Relaxed structures from a DFT study of a free-standing 0.73 nm thick (100) film of PtAl (P213); 6 atomic layers, both faces Al/Pt-terminated and cut 0.92 Å above the next Al/Pt layer

They can include metastable forms, forms that only their symmetry keeps from distorting, and reference structures, such as a clean host or a free molecule. Many lattices were held, and may come from another functional.

A bulk crystal (PtAl), relaxed in r2SCAN with the lattice free:
{"group": "P2_13", "cell": {"a": 4.877}, "sites": [["Al", "4a", 0.1558, 0.3442, 0.6558], ["Pt", "4a", 0.1549, 0.1549, 0.1549]]}

A bulk crystal (PtAl), relaxed in PBEsol with the lattice free:
{"group": "P2_13", "cell": {"a": 4.868}, "sites": [["Al", "4a", 0.1558, 0.3442, 0.6558], ["Pt", "4a", 0.1541, 0.1541, 0.1541]]}

A bulk crystal (PtAl), relaxed in RPBE with the lattice free:
{"group": "P2_13", "cell": {"a": 4.942}, "sites": [["Al", "4a", 0.1558, 0.3442, 0.6558], ["Pt", "4a", 0.1548, 0.1548, 0.1548]]}

A film (6 Al and 6 Pt atoms), relaxed in PBEsol:
12
Lattice="4.8774 0 0 0 4.8774 0 0 0 20.8" pbc="T T F"
Al 0.816 1.743 7.635
Pt 1.693 4.14 7.687
Al 4.145 4.09 8.282
Pt 3.251 1.64 8.431
Pt 0.726 0.773 10.037
Al 1.712 3.169 9.978
Al 3.166 0.731 10.822
Pt 4.152 3.212 10.763
Pt 1.626 4.079 12.369
Al 0.733 1.651 12.518
Pt 3.185 1.702 13.113
Al 4.062 4.182 13.165

A film (6 Al and 6 Pt atoms), relaxed in r2SCAN:
12
Lattice="4.8774 0 0 0 4.8774 0 0 0 20.8" pbc="T T F"
Al 0.801 1.73 7.631
Pt 1.673 4.12 7.659
Al 4.134 4.091 8.28
Pt 3.243 1.636 8.417
Pt 0.736 0.79 10.04
Al 1.709 3.188 9.967
Al 3.169 0.749 10.833
Pt 4.141 3.229 10.76
Pt 1.634 4.075 12.383
Al 0.744 1.652 12.52
Pt 3.204 1.682 13.141
Al 4.077 4.169 13.169
